Relaxed structures from a DFT study of Ta at the (11-23)[1-100] symmetric tilt grain boundary in hcp Ru

They can include metastable forms and reference structures, such as a clean host or a free molecule. Learned potentials proposed many of the starting structures, and made any amorphous part.

A bicrystal and its third vector (Ru155Ta), relaxed in r2SCAN:
156
Lattice="7.0255 -5.8839 0.0052 7.0255 5.8839 0.0052 0.0192 0.0001 26.068" pbc="T T T"
Ru 9.365 -3.168 0.006
Ru 1.205 0.242 0.576
Ru 5.891 0.243 0.579
Ru 10.572 0.242 0.577
Ru 6.913 -2.15 1.215
Ru 4.569 3.733 1.21
Ru 9.254 3.733 1.21
Ru 6.072 -4.638 1.685
Ru 3.732 1.248 1.689
Ru 8.413 1.246 1.689
Ru 4.514 -1.295 2.025
Ru 9.2 -1.298 2.037
Ru 6.857 4.588 2.029
Ru 8.395 -3.761 2.567
Ru 6.053 2.124 2.56
Ru 10.737 2.122 2.56
Ru 2.162 -0.335 3.074
Ru 6.846 -0.336 3.09
Ru 11.53 -0.336 3.087
Ru 6.059 -2.788 3.601
Ru 3.718 3.095 3.599
Ru 8.402 3.095 3.598
Ru 6.856 -5.281 4.087
Ru 4.515 0.604 4.08
Ru 9.197 0.605 4.08
Ru 3.72 -1.877 4.537
Ru 8.404 -1.879 4.549
Ru 6.063 4.006 4.543
Ru 2.161 1.539 5.035
Ru 6.845 1.538 5.033
Ru 11.527 1.54 5.033
Ru 1.384 -0.929 5.526
Ru 6.068 -0.929 5.535
Ru 10.751 -0.93 5.537
Ru 6.853 -3.407 6.022
Ru 4.509 2.481 6.021
Ru 9.193 2.477 6.02
Ru 3.721 0 6.509
Ru 8.402 -0.003 6.512
Ru 13.087 -0.001 6.508
Ru 4.509 -2.482 6.993
Ru 9.192 -2.483 7.013
Ru 6.852 3.399 7.006
Ru 1.384 0.926 7.491
Ru 6.068 0.926 7.492
Ru 10.751 0.926 7.49
Ru 2.161 -1.542 7.979
Ru 6.849 -1.539 7.992
Ru 11.527 -1.547 7.987
Ru 6.06 -4.005 8.456
Ru 3.724 1.868 8.484
Ru 8.404 1.871 8.482
Ru 4.511 -0.605 8.936
Ru 9.193 -0.611 8.94
Ru 6.859 5.273 8.94
Ru 3.718 -3.091 9.411
Ru 8.401 -3.099 9.442
Ru 6.065 2.789 9.421
Ru 2.164 0.327 9.943
Ru 6.837 0.326 9.95
Ru 11.536 0.332 9.94
Ru 6.045 -2.133 10.477
Ru 10.738 -2.123 10.468
Ru 8.402 3.753 10.466
Ru 6.849 -4.625 10.943
Ru 4.525 1.297 10.965
Ru 9.203 1.293 10.994
Ru 3.733 -1.249 11.337
Ru 8.403 -1.24 11.349
Ru 6.072 4.632 11.339
Ru 4.539 -3.751 11.803
Ru 9.271 -3.738 11.835
Ru 6.922 2.161 11.819
Ru 1.216 -0.245 12.449
Ru 5.911 -0.222 12.444
Ru 10.587 -0.257 12.451
Ta 7.044 -2.835 13.04
Ru 4.709 3.158 13.036
Ru 9.378 3.158 13.033
Ru 3.5 -0.256 13.617
Ru 8.177 -0.22 13.634
Ru 12.872 -0.244 13.619
Ru 4.816 -3.737 14.233
Ru 7.165 2.162 14.249
Ru 9.548 -3.749 14.266
Ru 5.685 -1.239 14.731
Ru 10.354 -1.248 14.732
Ru 8.016 4.633 14.73
Ru 7.239 -4.624 15.136
Ru 4.885 1.294 15.075
Ru 9.562 1.298 15.104
Ru 3.349 -2.122 15.6
Ru 8.042 -2.132 15.602
Ru 5.685 3.755 15.603
Ru 2.551 0.334 16.128
Ru 7.25 0.328 16.119
Ru 11.923 0.328 16.125
Ru 5.686 -3.098 16.626
Ru 8.022 2.79 16.647
Ru 10.369 -3.089 16.658
Ru 4.894 -0.609 17.129
Ru 9.576 -0.604 17.133
Ru 7.228 5.274 17.129
Ru 8.026 -4.004 17.612
Ru 5.683 1.872 17.586
Ru 10.363 1.869 17.584
Ru 2.56 -1.546 18.081
Ru 7.237 -1.538 18.087
Ru 11.926 -1.541 18.09
Ru 3.335 0.927 18.578
Ru 8.018 0.927 18.576
Ru 12.702 0.927 18.578
Ru 4.894 -2.482 19.056
Ru 9.578 -2.481 19.075
Ru 7.235 3.401 19.063
Ru 0.999 0 19.561
Ru 5.684 -0.002 19.557
Ru 10.366 0.001 19.559
Ru 4.893 2.478 20.049
Ru 9.577 2.482 20.047
Ru 7.233 -3.406 20.057
Ru 3.335 -0.929 20.532
Ru 8.018 -0.928 20.543
Ru 12.702 -0.928 20.542
Ru 2.559 1.541 21.035
Ru 7.241 1.539 21.036
Ru 11.925 1.541 21.034
Ru 5.681 -1.878 21.529
Ru 10.366 -1.876 21.531
Ru 8.023 4.007 21.526
Ru 7.23 -5.28 21.992
Ru 4.889 0.606 21.989
Ru 9.571 0.605 21.989
Ru 8.027 -2.787 22.478
Ru 5.684 3.097 22.471
Ru 10.368 3.096 22.47
Ru 2.555 -0.335 22.981
Ru 7.24 -0.335 22.989
Ru 11.923 -0.334 22.994
Ru 5.69 -3.76 23.502
Ru 3.349 2.123 23.509
Ru 8.032 2.125 23.509
Ru 4.886 -1.297 24.032
Ru 9.572 -1.294 24.044
Ru 7.228 4.589 24.039
Ru 8.013 -4.637 24.383
Ru 5.672 1.247 24.38
Ru 10.354 1.249 24.38
Ru 7.173 -2.149 24.864
Ru 4.832 3.734 24.859
Ru 9.516 3.734 24.859
Ru 3.513 0.243 25.491
Ru 8.195 0.244 25.489
Ru 12.88 0.243 25.492
Ru 4.7 -3.168 26.063
Ru 7.042 2.718 26.069
